Relaxed point defects in MgTa2N3 (P63/mcm)

Each is one defect in a periodic cell, named by the atoms that it adds and removes. Nearby atoms may have rearranged, and its site needn't be the most stable one. Unless it was free, the lattice is the bulk crystal's, which may come from another functional.

O in place of one N atom (Mg16N47OTa32), relaxed in r2SCAN:
96
Lattice="-10.4149 0 0 5.2074 -9.0196 0 0 0 10.4452" pbc="T T T"
Ta 0.01 -9.018 0.018
Mg -2.598 -7.515 0.005
Mg -5.204 -6.007 0.005
Mg 0.005 -6.011 0.004
Ta -7.808 -4.509 0.003
Ta -2.6 -4.508 0.003
Mg -5.203 -3.006 0.004
Mg 0.003 -3.009 0.005
Mg -7.806 -1.502 0.005
N 3.506 -9.018 1.248
N -4.349 -7.54 1.25
N -1.711 -9.018 1.254
N 0.863 -7.533 1.256
N -6.952 -5.991 1.252
N -1.744 -5.993 1.253
N -4.314 -4.509 1.254
N 0.893 -4.507 1.254
N -6.951 -3.024 1.253
N -1.745 -3.026 1.252
N -9.557 -1.477 1.25
N -4.344 -1.484 1.256
Ta -3.452 -9.018 2.61
Ta 1.746 -9.018 2.615
Ta -6.08 -7.494 2.606
Ta -0.874 -7.502 2.616
Ta -3.473 -6.021 2.615
Ta 1.731 -6.022 2.615
Ta -6.059 -4.508 2.615
Ta -0.851 -4.509 2.615
Ta -8.68 -2.996 2.615
Ta -3.477 -2.995 2.615
Ta -6.082 -1.515 2.616
Ta -0.873 -1.523 2.606
N -1.723 -9.018 3.985
N 3.457 -9.018 3.97
N -4.343 -7.528 3.977
N 0.856 -7.533 3.977
N -6.954 -5.992 3.975
N -1.743 -5.991 3.974
N -4.314 -4.509 3.976
N 0.893 -4.508 3.976
N -6.95 -3.026 3.974
N -1.746 -3.024 3.975
N -9.55 -1.489 3.977
N -4.351 -1.484 3.977
Ta 5.114 -9.018 5.09
Ta 0 -9.018 5.224
Mg -2.596 -7.499 5.21
Mg 2.587 -7.496 5.239
Mg -5.206 -6.01 5.229
Mg 0.001 -6.009 5.228
Ta -7.807 -4.508 5.227
Ta -2.6 -4.509 5.227
Mg -5.206 -3.008 5.228
Mg 0.002 -3.007 5.229
Mg -7.803 -1.517 5.21
Mg -2.621 -1.52 5.239
O -3.479 -9.018 6.433
N 1.716 -9.018 6.474
N -6.04 -7.55 6.46
N -0.865 -7.541 6.48
N -3.457 -6.007 6.475
N 1.748 -5.99 6.478
N -6.094 -4.506 6.476
N -0.886 -4.51 6.476
N -8.665 -3.01 6.475
N -3.46 -3.027 6.478
N -6.073 -1.476 6.48
N -0.832 -1.467 6.46
Ta 3.472 -9.018 7.824
Ta -4.332 -7.49 7.848
Ta 0.881 -7.502 7.838
Ta -6.93 -6.022 7.835
Ta -1.727 -6.028 7.838
Ta -4.35 -4.51 7.837
Ta 0.858 -4.506 7.837
Ta -6.935 -2.989 7.838
Ta -1.723 -2.995 7.835
Ta -4.327 -1.514 7.838
Ta 0.875 -1.527 7.848
Ta -1.714 -9.018 7.862
N -3.478 -9.018 9.18
N 1.721 -9.018 9.196
N -6.056 -7.527 9.19
N -0.847 -7.536 9.203
N -3.462 -5.997 9.199
N 1.752 -5.992 9.197
N -6.094 -4.507 9.198
N -0.887 -4.51 9.198
N -8.669 -3.02 9.199
N -3.456 -3.025 9.197
N -6.055 -1.48 9.203
N -0.849 -1.49 9.19
Ta -5.198 -9.018 10.425
Mg 2.61 -7.516 10.443
Mg -2.598 -1.5 10.443

F in place of one N atom (FMg16N47Ta32), relaxed in r2SCAN:
96
Lattice="-10.4149 0 0 5.2074 -9.0196 0 0 0 10.4452" pbc="T T T"
Mg -2.616 -7.518 0.001
Mg 2.604 -7.521 0.015
Mg -5.213 -6.009 0.015
Mg -0.004 -6.012 0.002
Ta -2.608 -4.513 0.013
Ta 2.6 -4.507 0.013
Mg -5.211 -3.008 0.002
Mg -0.005 -3.011 0.015
Mg -7.823 -1.501 0.001
Mg -2.603 -1.499 0.015
Ta -5.203 0 0.021
N -6.922 0 1.242
N -4.358 -7.544 1.257
N 0.865 -7.532 1.252
N -1.747 -5.992 1.251
N 3.461 -5.995 1.263
N -4.32 -4.51 1.259
N 0.887 -4.509 1.259
N -6.954 -3.028 1.251
N -1.747 -3.024 1.263
N -4.342 -1.487 1.252
N 0.849 -1.475 1.257
N -1.705 0 1.27
Ta -6.079 -7.507 2.62
Ta -0.865 -7.503 2.598
Ta -3.477 -6.024 2.614
Ta 1.731 -6.022 2.619
Ta -6.06 -4.515 2.617
Ta -0.853 -4.505 2.617
Ta -3.477 -2.997 2.619
Ta 1.73 -2.995 2.614
Ta -6.072 -1.517 2.598
Ta -0.871 -1.513 2.62
Ta -8.662 0 2.609
Ta -3.456 0 2.621
N -6.88 0 3.926
N -4.339 -7.541 3.992
N 0.858 -7.533 3.974
N -1.732 -5.968 3.959
N 3.456 -5.991 3.984
N -4.315 -4.511 3.98
N 0.893 -4.508 3.98
N -6.939 -3.051 3.959
N -1.752 -3.028 3.984
N -9.547 -1.479 3.992
N -4.349 -1.487 3.974
N -1.722 0 3.991
Mg -2.544 -7.419 5.134
Mg -7.751 -1.601 5.134
Mg 2.595 -7.508 5.24
Mg -5.211 -6.02 5.235
Mg 0 -6.004 5.226
Mg -5.207 -3.016 5.226
Mg -0.003 -3 5.235
Mg -2.612 -1.512 5.24
Ta -5.197 0 5.206
Ta -0.062 0 5.184
Ta -2.613 -4.497 5.252
Ta 2.594 -4.522 5.252
F -8.236 0 6.029
N -0.855 -7.54 6.478
N 4.331 -7.526 6.492
N -3.479 -6.022 6.482
N 1.73 -5.992 6.483
N -6.109 -4.503 6.482
N -0.901 -4.516 6.482
N -3.478 -3.028 6.483
N 1.729 -2.997 6.482
N -6.062 -1.48 6.478
N -0.877 -1.493 6.492
N -3.503 0 6.479
Ta 0.867 -7.503 7.84
Ta -1.751 -6.041 7.837
Ta 3.453 -6.014 7.843
Ta -4.369 -4.513 7.84
Ta 0.838 -4.507 7.84
Ta -6.959 -2.979 7.837
Ta -1.755 -3.006 7.843
Ta -4.341 -1.516 7.84
Ta -1.77 0 7.841
Ta -4.417 -7.498 7.877
Ta 0.79 -1.522 7.877
Ta -6.922 0 7.856
N -0.862 -7.542 9.202
N 4.32 -7.509 9.211
N -3.467 -5.984 9.213
N 1.735 -5.988 9.204
N -6.112 -4.502 9.199
N -0.905 -4.518 9.199
N -3.473 -3.032 9.204
N 1.741 -3.035 9.213
N -6.07 -1.477 9.202
N -0.888 -1.51 9.211
N -8.7 0 9.175
N -3.504 0 9.2
Ta -10.407 0 10.386

B in place of one N atom (BMg16N47Ta32), relaxed in r2SCAN:
96
Lattice="-10.4149 0 0 5.2074 -9.0196 0 0 0 10.4452" pbc="T T T"
Mg -2.605 -7.514 0
Mg 2.601 -7.518 0.007
Mg -5.209 -6.015 -0.001
Mg 0.001 -6.01 0.005
Ta -2.603 -4.51 0.006
Ta 2.605 -4.51 0.006
Mg -5.206 -3.009 0.005
Mg -0.001 -3.005 -0.001
Mg -7.813 -1.505 0
Mg -2.607 -1.502 0.007
N -4.356 -7.532 1.248
N 0.848 -7.536 1.248
N -4.36 -1.484 1.248
N 0.852 -1.487 1.248
N -6.922 0 1.246
N -1.721 0 1.244
N -1.749 -5.99 1.252
N 3.458 -5.995 1.251
N -4.318 -4.509 1.251
N 0.89 -4.511 1.251
N -6.957 -3.03 1.252
N -1.749 -3.025 1.251
Ta -0.878 -7.499 2.605
Ta 4.322 -7.508 2.606
Ta -3.488 -6.03 2.607
Ta 1.722 -6.03 2.609
Ta -6.059 -4.511 2.609
Ta -0.851 -4.508 2.609
Ta -3.485 -2.989 2.609
Ta 1.719 -2.989 2.607
Ta -6.085 -1.52 2.605
Ta -0.886 -1.512 2.606
Ta -8.672 0 2.607
Ta -3.46 0 2.599
N -4.371 -7.535 3.94
N 0.836 -1.484 3.94
N -1.739 0 3.924
N 0.851 -7.54 3.965
N -1.749 -5.988 3.967
N 3.458 -5.995 3.967
N -4.317 -4.509 3.969
N 0.891 -4.51 3.969
N -6.957 -3.032 3.967
N -1.749 -3.025 3.967
N -4.357 -1.479 3.965
N -6.905 0 3.952
Mg -2.605 -7.497 5.199
Mg 2.618 -7.536 5.205
Mg -5.206 -6.027 5.217
Mg 0.004 -6.013 5.218
Ta -2.605 -4.504 5.22
Ta 2.603 -4.515 5.22
Mg -5.204 -3.006 5.218
Mg 0.002 -2.992 5.217
Mg -7.813 -1.523 5.199
Mg -2.589 -1.483 5.205
Ta -5.222 0 5.23
Ta -10.352 0 5.329
N -0.823 -7.524 6.483
N 4.333 -7.525 6.5
N -3.459 -5.956 6.484
N 1.753 -5.996 6.476
N -6.101 -4.512 6.476
N -0.893 -4.508 6.476
N 1.749 -3.064 6.484
N -3.454 -3.024 6.476
N -6.03 -1.496 6.483
N -0.874 -1.495 6.5
B -8.671 0 6.532
N -3.496 0 6.48
Ta -4.333 -7.457 7.829
Ta 0.887 -7.488 7.837
Ta -1.716 -6.026 7.836
Ta 3.48 -6.032 7.836
Ta -4.36 -4.498 7.837
Ta 0.848 -4.521 7.837
Ta -6.923 -2.993 7.836
Ta -1.728 -2.987 7.836
Ta 0.874 -1.562 7.829
Ta -4.32 -1.532 7.837
Ta -6.943 0 7.848
Ta -1.787 0 7.841
N -0.844 -7.512 9.201
N 4.339 -7.543 9.193
N -3.447 -5.975 9.199
N 1.75 -5.992 9.196
N -6.098 -4.512 9.194
N -0.891 -4.507 9.194
N -8.655 -3.045 9.199
N -3.457 -3.027 9.196
N -6.052 -1.508 9.201
N -0.868 -1.477 9.193
N -8.713 0 9.21
N -3.496 0 9.192
Ta -10.407 0 10.433
Ta -5.218 0 10.43

P in place of one N atom (Mg16N47PTa32), relaxed in r2SCAN:
96
Lattice="-10.4149 0 0 5.2074 -9.0196 0 0 0 10.4452" pbc="T T T"
Ta 0.014 -9.018 0.019
Mg -2.598 -7.51 0.012
Mg 2.606 -7.518 0.007
Mg -5.21 -6.006 0.009
Mg 0.008 -6.006 0.01
Ta -7.805 -4.509 0.001
Ta -2.598 -4.508 0.002
Mg -5.199 -3.011 0.01
Mg -0.003 -3.011 0.009
Mg -7.805 -1.506 0.012
Mg -2.602 -1.498 0.007
N -1.71 -9.018 1.249
N -4.359 -7.534 1.245
N 0.848 -1.482 1.245
N 3.494 -9.018 1.25
N 0.862 -7.529 1.256
N -1.743 -5.988 1.25
N 3.459 -5.993 1.253
N -4.315 -4.507 1.252
N 0.892 -4.509 1.252
N -6.951 -3.029 1.25
N -1.749 -3.024 1.253
N -4.345 -1.488 1.256
Ta -3.461 -9.018 2.598
Ta 1.737 -9.018 2.608
Ta -0.868 -7.502 2.602
Ta 4.324 -7.494 2.596
Ta -3.48 -6.014 2.601
Ta 1.728 -6.022 2.613
Ta -6.06 -4.514 2.609
Ta -0.852 -4.503 2.609
Ta -3.48 -2.995 2.614
Ta 1.728 -3.002 2.601
Ta -6.076 -1.514 2.602
Ta -0.884 -1.522 2.596
N 3.419 -9.018 3.938
N -4.369 -7.513 3.934
N 0.838 -1.504 3.934
N -1.697 -9.018 3.952
N 0.848 -7.536 3.973
N -1.728 -5.955 3.952
N 3.459 -5.997 3.972
N -4.312 -4.51 3.974
N 0.896 -4.507 3.974
N -6.936 -3.062 3.952
N -1.748 -3.02 3.972
N -4.359 -1.481 3.973
Ta 5.108 -9.018 5.092
Mg -2.542 -7.391 5.097
Mg -7.75 -1.626 5.097
Ta -0.002 -9.018 5.244
Mg 2.584 -7.508 5.231
Mg -5.203 -6.022 5.233
Mg 0.009 -6.001 5.223
Ta -2.603 -4.483 5.24
Ta 2.604 -4.534 5.239
Mg -5.199 -3.016 5.223
Mg 0.004 -2.994 5.233
Mg -2.624 -1.508 5.231
P -3.418 -9.018 6.452
N 1.715 -9.018 6.481
N -0.819 -7.519 6.491
N 4.327 -7.533 6.476
N -3.456 -5.962 6.482
N 1.747 -5.995 6.479
N -6.096 -4.509 6.479
N -0.889 -4.508 6.479
N 1.752 -3.054 6.482
N -3.46 -3.021 6.479
N -6.027 -1.498 6.491
N -0.881 -1.484 6.476
Ta 3.457 -9.018 7.835
Ta 0.892 -7.495 7.847
Ta -1.719 -6.017 7.845
Ta 3.474 -6.02 7.841
Ta -4.351 -4.497 7.842
Ta 0.856 -4.52 7.842
Ta -6.927 -2.999 7.844
Ta -1.734 -2.996 7.841
Ta -4.315 -1.522 7.847
Ta -1.635 -9.018 7.918
Ta -4.371 -7.431 7.885
Ta 0.836 -1.585 7.885
N -3.488 -9.018 9.249
N 1.722 -9.018 9.205
N -0.827 -7.505 9.224
N 4.326 -7.528 9.21
N -3.453 -5.974 9.214
N 1.752 -5.991 9.204
N -6.095 -4.508 9.2
N -0.888 -4.509 9.2
N -3.455 -3.026 9.204
N 1.755 -3.042 9.214
N -6.035 -1.512 9.224
N -0.881 -1.489 9.21
Ta -5.193 -9.018 10.419

H in place of one N atom (HMg16N47Ta32), relaxed in r2SCAN:
96
Lattice="-10.4149 0 0 5.2074 -9.0196 0 0 0 10.4452" pbc="T T T"
Ta -0.002 -9.018 0.014
Mg 2.609 -7.524 0.007
Mg -5.206 -6.018 0.003
Mg 0 -6.018 -0.001
Ta -2.601 -4.508 0.016
Ta 2.606 -4.517 0.014
Mg -5.208 -3.008 0
Mg -2.6 -1.502 0.006
N -4.338 -7.542 1.25
N -1.742 -5.997 1.25
N -4.316 -4.51 1.25
N 0.892 -4.517 1.25
N -1.739 -3.023 1.25
N -9.547 -1.488 1.247
N 0.86 -7.544 1.253
N -6.946 -6.005 1.252
N -6.949 -3.03 1.251
N -4.35 -1.483 1.253
N -6.918 -0.004 1.252
N -1.707 -0.004 1.257
Ta -6.069 -7.521 2.62
Ta -0.87 -7.506 2.611
Ta -3.473 -6.027 2.607
Ta 1.737 -6.034 2.612
Ta -6.055 -4.516 2.61
Ta -0.845 -4.511 2.608
Ta -8.681 -2.999 2.61
Ta -3.474 -2.993 2.611
Ta -6.08 -1.522 2.614
Ta -0.862 -1.507 2.619
Ta -8.667 -0.005 2.624
Ta -3.449 -0.005 2.618
N -4.338 -7.545 3.974
N 0.865 -7.541 3.974
N -6.948 -6.001 3.969
N -1.734 -5.979 3.964
N -4.312 -4.507 3.969
N 0.896 -4.519 3.97
N -6.95 -3.038 3.972
N -1.739 -3.025 3.97
N -9.553 -1.484 3.962
N -4.342 -1.488 3.973
N -6.925 -0.004 3.988
N -1.651 -0.007 3.994
Mg 2.633 -7.539 5.215
Mg -2.583 -7.437 5.173
Mg -5.206 -6.023 5.211
Mg 0.009 -6.016 5.225
Ta -2.601 -4.488 5.215
Ta 2.603 -4.527 5.222
Mg -5.204 -3.012 5.223
Mg 0.005 -2.999 5.213
Mg -7.821 -1.56 5.224
Mg -2.573 -1.487 5.218
Ta -5.213 -0.008 5.201
Ta -10.315 -0.006 5.391
H -3.581 -8.471 6.464
N -0.867 -7.553 6.467
N 4.326 -7.501 6.497
N 1.748 -6.009 6.477
N -3.468 -5.944 6.475
N -6.103 -4.513 6.474
N -0.897 -4.519 6.474
N 1.737 -3.082 6.479
N -3.458 -3.024 6.476
N -6.058 -1.491 6.468
N -0.875 -1.53 6.501
N -3.495 -0.004 6.479
Ta 0.87 -7.511 7.833
Ta -4.346 -7.43 7.809
Ta -1.739 -6.035 7.831
Ta 3.472 -6.026 7.837
Ta -4.359 -4.497 7.84
Ta 0.847 -4.537 7.84
Ta -6.942 -3 7.831
Ta -1.732 -3.003 7.837
Ta 0.876 -1.597 7.803
Ta -4.332 -1.522 7.832
Ta -6.948 -0.028 7.825
Ta -1.765 -0.002 7.83
N -8.719 -0.007 9.14
N 4.349 -7.558 9.188
N -0.862 -7.548 9.196
N -3.45 -5.983 9.2
N 1.748 -6.005 9.201
N -6.102 -4.513 9.2
N -0.896 -4.52 9.198
N -3.459 -3.025 9.201
N 1.757 -3.049 9.198
N -6.067 -1.478 9.192
N -0.859 -1.47 9.188
N -3.497 -0.003 9.188
Mg -2.607 -7.524 10.435
Mg 0.002 -3.01 10.441
Mg -7.813 -1.507 10.437
Ta -10.401 -0.009 10.436
